Relaxed structures from a DFT study of C on O's site next to Mg on Zr's site in ZrO2 (P21/c); on the O site with 3 Zr at 2.05 to 2.16 Å

They can include metastable forms, forms that only their symmetry keeps from distorting, and reference structures, such as a clean host or a free molecule. Many lattices were held, and may come from another functional. Learned potentials proposed many of the starting structures, and made any amorphous part.

A supercell with the defect (1 C, 1 Mg, 95 O and 47 Zr atoms, charge +2), relaxed in r2SCAN:
144
Lattice="-4.2917 -10.4497 -5.2508 4.2917 -10.4497 5.2508 -11.1685 5.2249 5.2802" pbc="T T T"
Zr -3.404 -10.215 -3.746
O -4.971 -9.112 -2.736
O -4.477 -11.792 -2.497
O -4.477 -6.579 -2.513
O -2.647 -14.838 -1.78
O -7.776 -9.569 -1.837
O -2.633 -9.551 -1.833
O -2.604 -4.252 -1.846
Zr -6.057 -10.658 -1.523
Zr -6.083 -5.487 -1.542
Zr -3.825 -13.284 -1.081
Zr -8.982 -8.071 -1.093
Zr -3.818 -8.049 -1.095
O -2.049 -17.548 -0.91
O -7.245 -12.162 -0.802
O -2.1 -12.193 -0.819
O -7.267 -6.951 -0.788
O -12.434 -6.941 -0.781
O -2.101 -6.927 -0.775
O -0.147 -19.567 -0.072
O -5.397 -14.431 -0.095
O -0.226 -14.37 -0.122
O -10.556 -9.178 -0.088
O -5.38 -9.182 -0.109
O -0.25 -9.175 -0.106
O -5.426 -3.985 -0.107
O -10.545 -3.948 -0.088
O -0.272 -3.947 -0.111
O -4.914 -11.724 0.124
O -10.08 -6.498 0.134
O -4.918 -6.495 0.118
O -3.024 -3.424 0.695
O -3.085 -13.933 0.828
O -8.19 -8.75 0.784
O -3.036 -8.714 0.823
O -13.317 -3.5 0.843
O -8.202 -3.523 0.813
Zr -1.304 -18.103 1.085
Zr -1.376 -12.861 1.084
Zr -6.49 -12.836 1.119
Zr -11.653 -7.621 1.123
Zr -6.489 -7.616 1.115
Zr -1.345 -7.586 1.114
Zr -11.631 -2.387 1.141
Zr -6.504 -2.396 1.13
Zr -1.278 -2.433 1.182
Zr 0.805 -10.233 1.421
Zr 0.916 -15.449 1.513
Zr -9.399 -10.215 1.543
Zr -4.252 -10.226 1.524
Zr -4.249 -4.983 1.512
Zr 0.929 -5.017 1.528
Zr -4.245 0.2 1.524
Zr -4.26 -15.461 1.553
Zr -9.41 -5.011 1.551
O -2.523 -16.565 1.781
O -2.52 -11.302 1.808
O -12.856 -6.11 1.833
O -2.525 -6.071 1.808
O -2.506 -0.892 1.754
O -7.689 -11.346 1.862
O -7.724 -6.178 1.908
O -7.69 -0.9 1.86
O -0.698 -14.361 2.503
O -5.829 -14.321 2.536
O -10.983 -9.113 2.542
O -5.808 -9.086 2.53
O -10.971 -3.887 2.548
O -5.82 -3.878 2.517
O -0.658 -3.868 2.533
O -5.834 1.333 2.532
O -0.494 -9.104 2.559
O -0.27 -11.823 2.708
O -5.33 -6.536 2.739
O -5.345 -17.02 2.752
O -10.482 -11.764 2.768
O -5.338 -11.776 2.76
O -10.516 -6.57 2.766
O -0.222 -6.55 2.762
O -10.497 -1.351 2.788
O -5.348 -1.335 2.752
O -3.49 -14.793 3.431
O -8.588 -9.47 3.414
O -3.468 -9.54 3.436
O -8.629 -4.304 3.443
O -3.463 -4.284 3.38
O -8.643 -14.79 3.461
C 1.822 -11.52 3.499
O -8.651 0.886 3.474
Zr -12.062 -10.663 3.749
Zr -6.907 -10.655 3.742
O 1.697 -10.233 3.719
Zr -12.1 -5.444 3.717
Zr -1.789 -5.425 3.738
Zr -6.925 -15.89 3.757
Zr -1.801 -10.678 3.751
Zr -6.92 -5.43 3.756
Zr -12.078 -0.213 3.764
Zr -6.929 -0.22 3.765
Zr 0.34 -13.35 4.112
Zr -4.668 -8.031 4.149
Zr -4.693 -13.287 4.165
Zr -9.798 -13.243 4.183
Zr -9.821 -8.045 4.184
Zr 0.421 -7.974 4.242
Zr -9.826 -2.826 4.175
Zr -4.678 -2.814 4.159
Zr -9.864 2.416 4.161
O -2.964 -12.176 4.462
O -8.107 -12.121 4.499
O -2.95 -6.939 4.458
O -8.119 -1.748 4.5
O -8.212 -6.769 4.689
O -6.244 -3.951 5.149
O -1.117 -9.197 5.153
O -6.265 -9.143 5.17
O -11.082 3.932 5.349
O -10.947 -11.677 5.383
O -5.761 -11.701 5.392
O -0.623 -11.745 5.359
O -10.953 -6.476 5.388
O -5.765 -6.501 5.35
O -0.6 -6.532 5.365
O -10.92 -1.278 5.415
O -5.773 -1.268 5.389
O -9.027 -8.767 6.043
O -3.899 -3.505 6.047
O -3.927 -8.723 6.072
O 1.219 -8.701 6.06
O -9.11 1.751 6.098
O -9.034 -3.621 6.168
Zr -7.276 -7.678 6.372
Zr -2.216 -7.636 6.392
Zr -7.314 -2.398 6.4
Zr -5.097 -10.241 6.811
Zr -5.095 -5.007 6.781
O -8.553 -11.343 7.133
O -3.373 -6.105 7.086
O -8.53 -0.883 7.085
O -8.783 -6.467 7.581
O -6.683 -9.132 7.798
O -6.632 -3.846 7.773
O -6.195 -6.577 7.934
Mg -7.262 -5.242 9.052
